Relaxed surfaces of NbLiCl6 (R-3)

Miller indices refer to the conventional cell with roughly a = 6.2 Å, c = 17.3 Å. A slab's termination, or an adsorbate's site, needn't be the most stable one. Unless it was free, the lattice is the bulk crystal's, which may come from another functional.

A (11-26) slab (30 Cl, 5 Li and 5 Nb atoms), relaxed in r2SCAN+rVV10 with the first 18 atoms held:
40
Lattice="9.0459 0 0 -4.1699 9.7864 0 0 0 26.3813" pbc="T T F"
Nb -2.758 8.461 11.118
Li 1.765 8.461 11.118
Cl 4.131 7.544 11.422
Cl 6.758 1.057 11.537
Cl 5.447 4.141 11.534
Cl 0.943 0.297 12.772
Cl -1.916 6.999 12.775
Cl -0.6 3.596 12.888
Li 1.765 2.679 13.191
Nb 6.288 2.679 13.191
Cl 4.131 1.762 13.494
Cl 2.588 5.062 13.609
Cl 1.277 8.146 13.607
Cl 7.13 1.218 14.847
Cl 5.819 4.302 14.845
Cl 4.276 7.601 14.96
Li -2.405 6.684 15.263
Nb 2.118 6.684 15.263
Cl 0.673 5.846 7.334
Cl 1.951 2.695 7.396
Cl 3.646 5.316 8.751
Nb 1.553 4.379 8.871
Cl -0.678 3.569 9.331
Cl 0.61 0.042 9.454
Cl -2.273 6.795 9.505
Cl 2.256 3.024 10.74
Cl 1.009 6.126 10.654
Cl -0.566 9.37 10.826
Li -1.207 5.217 10.995
Li 4.738 0.142 15.386
Cl 1.274 2.335 15.642
Cl -0.074 5.775 15.556
Cl -1.648 9.019 15.727
Cl 2.92 5.316 16.928
Cl 1.634 8.35 16.876
Cl 4.209 1.789 17.05
Nb 1.977 0.98 17.51
Cl 8.93 0.043 17.63
Cl 1.58 2.664 18.985
Cl -1.312 9.299 19.047

A (2-1-16) slab (30 Cl, 5 Li and 5 Nb atoms), relaxed in r2SCAN+rVV10 with the first 20 atoms held:
40
Lattice="9.0459 0 0 -4.1699 9.7864 0 0 0 27.6843" pbc="T T F"
Cl 3.7 7.356 11.534
Li -0.353 1.777 11.77
Nb 4.17 1.777 11.77
Cl 0.469 5.984 12.006
Cl 2.012 2.677 12.118
Cl -0.842 9.382 12.121
Cl -2.719 6.658 13.494
Cl -4.034 9.739 13.491
Cl -1.176 3.351 13.607
Li -0.353 7.558 13.842
Nb 4.17 7.558 13.842
Cl 4.639 1.979 14.078
Cl 3.328 5.378 14.193
Cl 2.012 8.459 14.191
Cl 1.451 2.653 15.566
Cl 0.135 5.734 15.563
Cl -1.176 9.133 15.679
Nb -0.706 3.554 15.914
Li 3.817 3.554 15.914
Cl 4.639 7.761 16.15
Cl -0.5 5.439 7.319
Cl 2.156 4.912 9.33
Cl 0.773 7.907 9.261
Cl 3.706 1.574 9.52
Nb -0.084 5.792 9.526
Cl -0.763 3.518 10.058
Cl -2.183 6.564 10.051
Cl 6.355 0.9 11.424
Cl 4.961 3.977 11.448
Li 2.67 5.068 11.635
Li 0.793 0.262 16.049
Cl 7.549 1.354 16.237
Cl 6.154 4.43 16.26
Cl 4.227 1.813 17.626
Cl 1.477 8.553 17.633
Cl -0.242 3.757 18.164
Nb -0.622 9.325 18.159
Cl 1.308 0.418 18.354
Cl -1.479 7.209 18.423
Cl -0.206 9.678 20.365

A (01-12) slab (18 Cl, 3 Li and 3 Nb atoms), relaxed in r2SCAN+rVV10:
24
Lattice="6.1417 0 0 0 6.6414 0 0 0 28.06" pbc="T T F"
Cl 5.228 0.716 7.336
Cl 1.08 2.973 8.761
Cl 1.967 6.393 8.765
Nb 0.018 0.956 9.428
Li 3.026 4.343 9.737
Cl 5.182 5.548 10.149
Cl 4.255 2.148 10.181
Cl 0.948 1.196 11.618
Cl 2.03 4.495 11.922
Cl 4.031 0.154 13.303
Cl 4.982 3.602 13.271
Li 0 1.443 14.03
Nb 3.071 4.763 14.03
Cl 2.111 2.731 14.757
Cl 1.16 5.924 14.789
Cl 4.111 5.032 16.138
Cl 5.194 1.689 16.442
Cl 1.886 0.737 17.879
Cl 0.96 3.978 17.911
Li 3.116 5.183 18.323
Nb 6.124 1.929 18.632
Cl 4.175 3.133 19.295
Cl 5.061 6.553 19.299
Cl 0.913 2.169 20.724

A (11-26) slab (48 Cl, 8 Li and 8 Nb atoms), relaxed in r2SCAN+rVV10 with the first 22 atoms held:
64
Lattice="9.0459 0 0 -4.1699 9.7864 0 0 0 32.5978" pbc="T T F"
Cl 4.131 1.762 13.494
Cl 2.588 5.062 13.609
Cl 1.277 8.146 13.607
Cl 7.13 1.218 14.847
Cl 5.819 4.302 14.845
Cl 4.276 7.601 14.96
Li -2.405 6.684 15.263
Nb 2.118 6.684 15.263
Cl -0.039 5.767 15.566
Cl 1.277 2.364 15.679
Cl -1.582 9.067 15.681
Cl 2.96 5.223 16.919
Cl 1.649 8.306 16.917
Cl 4.276 1.82 17.032
Nb 2.118 0.903 17.335
Li 6.641 0.903 17.335
Cl 4.837 9.772 17.638
Cl 7.464 3.285 17.753
Cl 6.153 6.369 17.751
Cl 1.649 2.525 18.989
Cl -1.21 9.228 18.991
Cl 0.106 5.824 19.104
Cl 1.918 2.759 7.333
Cl 0.651 5.916 7.319
Cl 3.629 5.367 8.717
Nb 1.534 4.427 8.831
Cl -0.681 3.628 9.326
Cl 0.531 0.15 9.394
Cl -2.297 6.856 9.452
Cl 0.999 6.135 10.649
Cl 2.288 3.046 10.671
Cl -0.588 9.418 10.739
Nb -2.787 8.564 10.993
Li -1.214 5.264 11.086
Li 1.735 8.351 11.256
Cl 4.139 7.586 11.408
Cl 6.752 1.044 11.538
Cl 5.505 4.125 11.527
Cl -1.911 7.018 12.728
Cl 0.993 0.304 12.759
Cl -0.579 3.609 12.899
Li 1.742 2.71 13.04
Nb 6.246 2.661 13.192
Nb -2.01 4.925 19.406
Li 2.494 4.877 19.558
Cl 4.816 3.978 19.699
Cl 3.243 7.283 19.838
Cl 6.147 0.569 19.869
Cl -1.269 3.462 21.07
Cl -2.515 6.543 21.06
Cl 0.097 0 21.19
Li -1.669 9.022 21.342
Li 5.451 2.323 21.512
Nb 2.853 8.809 21.605
Cl 3.237 1.452 21.949
Cl 1.948 4.541 21.927
Cl 0.654 7.955 21.858
Cl 6.533 0.731 23.145
Cl 3.705 7.437 23.203
Cl 4.918 3.959 23.272
Nb 2.702 3.159 23.767
Cl 0.608 2.22 23.881
Cl 3.585 1.67 25.279
Cl 2.318 4.828 25.265
